Relaxed structures: La3Pt2Ge4

Films of La3Pt2Ge4 with (010) faces were cut to different thicknesses. Each has the bulk's composition, and bare surfaces. Indices refer to the conventional cell of the ordered crystal (C2/m). The in-plane lattice was held at the bulk's, and all atoms relaxed.

The (010) surface of La3Pt2Ge4 (C2/m), 4.3 Å film, relaxed in r2SCAN:
18
Lattice="8.5706 0.0822 0 -2.2307 11.2468 0 0 0 15.1633" pbc="T T F"
Ge 4.188 5.018 6.222
Ge 2.152 6.311 6.222
Ge -0.171 2.482 6.401
Ge 6.51 8.847 6.401
La -1.115 5.623 6.5
La 5.346 1.906 6.772
La 0.994 9.423 6.772
Pt 1.979 1.335 6.927
Pt 4.361 9.994 6.927
Pt 5.476 4.371 8.236
Pt 0.864 6.959 8.236
La 2.109 3.799 8.392
La 4.231 7.53 8.392
La 0 0 8.664
Ge 7.626 3.224 8.763
Ge -1.286 8.105 8.763
Ge 3.267 0.687 8.941
Ge 3.073 10.642 8.941

The (010) surface of La3Pt2Ge4 (C2/m), 4.3 Å film, relaxed in PBEsol:
18
Lattice="8.4701 0.0001 0 -2.3104 11.0517 0 0 0 15.1633" pbc="T T F"
Ge 4.115 4.891 6.181
Ge 2.045 6.161 6.181
Ge -0.174 2.432 6.398
Ge 6.334 8.62 6.398
La -1.155 5.526 6.549
La 5.24 1.797 6.786
La 0.92 9.255 6.786
Pt 1.993 1.279 6.912
Pt 4.167 9.773 6.912
Pt 5.322 4.247 8.251
Pt 0.837 6.805 8.251
La 2.075 3.729 8.377
La 4.085 7.322 8.377
La 0 0 8.614
Ge 7.489 3.094 8.766
Ge -1.33 7.958 8.766
Ge 3.2 0.635 8.982
Ge 2.959 10.417 8.982

The (010) surface of La3Pt2Ge4 (C2/m), 6.5 Å film, relaxed in r2SCAN:
27
Lattice="8.5706 0.0822 0 -2.2307 11.2468 0 0 0 17.3266" pbc="T T F"
Ge -0.184 2.586 6.345
Ge 6.524 8.743 6.345
Ge 4.259 5.17 6.548
Ge 2.081 6.159 6.548
La -1.115 5.623 6.587
La 5.275 1.982 6.666
La 1.065 9.347 6.666
Pt 1.923 1.346 6.781
Pt 4.417 9.983 6.781
La 0 0 8.663
Ge 3.141 0.426 8.663
Ge 7.52 3.21 8.663
La 2.107 3.654 8.663
Pt 5.266 4.312 8.663
Pt 1.074 7.017 8.663
La 4.233 7.675 8.663
Ge -1.18 8.119 8.663
Ge 3.199 10.903 8.663
Pt 1.923 1.346 10.546
Pt 4.417 9.983 10.546
La 5.275 1.982 10.661
La -1.115 5.623 10.74
La 1.065 9.347 10.661
Ge 4.259 5.17 10.779
Ge 2.081 6.159 10.779
Ge -0.184 2.586 10.982
Ge 6.524 8.743 10.982

The (010) surface of La3Pt2Ge4 (C2/m), 6.5 Å film, relaxed in PBEsol:
27
Lattice="8.4701 0.0001 0 -2.3104 11.0517 0 0 0 17.3266" pbc="T T F"
Ge -0.146 2.573 6.321
Ge 6.306 8.479 6.321
Ge 4.214 5.117 6.533
Ge 1.946 5.935 6.533
La -1.155 5.526 6.645
La 5.165 1.904 6.685
La 0.995 9.148 6.685
Pt 1.888 1.254 6.759
Pt 4.271 9.798 6.759
La 0 0 8.663
Ge 3.109 0.41 8.663
Ge 7.414 3.031 8.663
La 2.085 3.563 8.663
Pt 5.177 4.188 8.663
Pt 0.982 6.864 8.663
La 4.075 7.489 8.663
Ge -1.255 8.021 8.663
Ge 3.051 10.642 8.663
Pt 1.888 1.254 10.568
La 5.165 1.904 10.642
La 0.995 9.148 10.642
Pt 4.271 9.798 10.568
La -1.155 5.526 10.682
Ge 4.214 5.117 10.794
Ge 1.946 5.935 10.794
Ge -0.146 2.573 11.006
Ge 6.306 8.479 11.006

The (010) surface of La3Pt2Ge4 (C2/m), 8.7 Å film, relaxed in r2SCAN:
36
Lattice="8.5706 0.0822 0 -2.2307 11.2468 0 0 0 19.49" pbc="T T F"
Ge -0.179 2.537 6.37
Ge 4.289 5.181 6.403
Ge 2.051 6.148 6.403
Ge 6.519 8.792 6.37
La -1.115 5.623 6.523
La 5.242 1.96 6.733
La 1.097 9.369 6.733
Pt 1.954 1.336 6.825
Pt 4.386 9.993 6.825
La 0 0 8.616
Ge 7.477 3.222 8.639
La 2.112 3.739 8.581
Pt 5.285 4.378 8.58
Pt 1.055 6.951 8.58
La 4.228 7.59 8.581
Ge -1.138 8.107 8.639
Ge 3.161 0.537 8.789
Ge 3.179 10.792 8.789
Ge 4.294 5.169 10.701
Ge 2.046 6.16 10.701
Pt 2.171 1.328 10.91
La 5.344 1.966 10.909
Ge -0.022 2.484 10.851
La -1.115 5.623 10.874
Ge 6.362 8.845 10.851
La 0.996 9.363 10.909
Pt 4.169 10.001 10.91
Pt 5.501 4.37 12.665
Pt 0.839 6.959 12.665
La 2.213 3.746 12.757
La 4.127 7.583 12.757
La 0 0 12.967
Ge 3.166 0.524 13.086
Ge 7.634 3.169 13.12
Ge -1.295 8.16 13.12
Ge 3.174 10.805 13.086

The (010) surface of La3Pt2Ge4 (C2/m), 8.7 Å film, relaxed in PBEsol:
36
Lattice="8.4701 0.0001 0 -2.3104 11.0517 0 0 0 19.49" pbc="T T F"
Ge -0.12 2.55 6.355
Ge 4.237 5.129 6.375
Ge 1.923 5.923 6.375
Ge 6.279 8.502 6.355
La -1.155 5.526 6.546
Pt 1.919 1.234 6.823
La 5.122 1.887 6.771
La 1.038 9.165 6.771
Pt 4.241 9.818 6.823
Ge 7.355 3.033 8.63
La 2.078 3.64 8.602
Pt 5.206 4.28 8.565
Pt 0.954 6.771 8.565
La 4.082 7.411 8.602
Ge -1.196 8.019 8.63
La 0 0 8.676
Ge 3.114 0.486 8.806
Ge 3.046 10.566 8.806
Ge 4.201 5.04 10.684
Ge 1.959 6.012 10.684
La -1.155 5.526 10.814
Pt 2.109 1.246 10.925
La 5.237 1.886 10.888
Ge -0.04 2.493 10.86
Ge 6.2 8.559 10.86
La 0.923 9.166 10.888
Pt 4.051 9.806 10.925
La 2.193 3.639 12.719
Pt 5.396 4.292 12.667
Pt 0.764 6.76 12.667
La 3.967 7.413 12.719
La 0 0 12.944
Ge 3.078 0.397 13.115
Ge 7.434 2.976 13.135
Ge -1.275 8.076 13.135
Ge 3.082 10.655 13.115
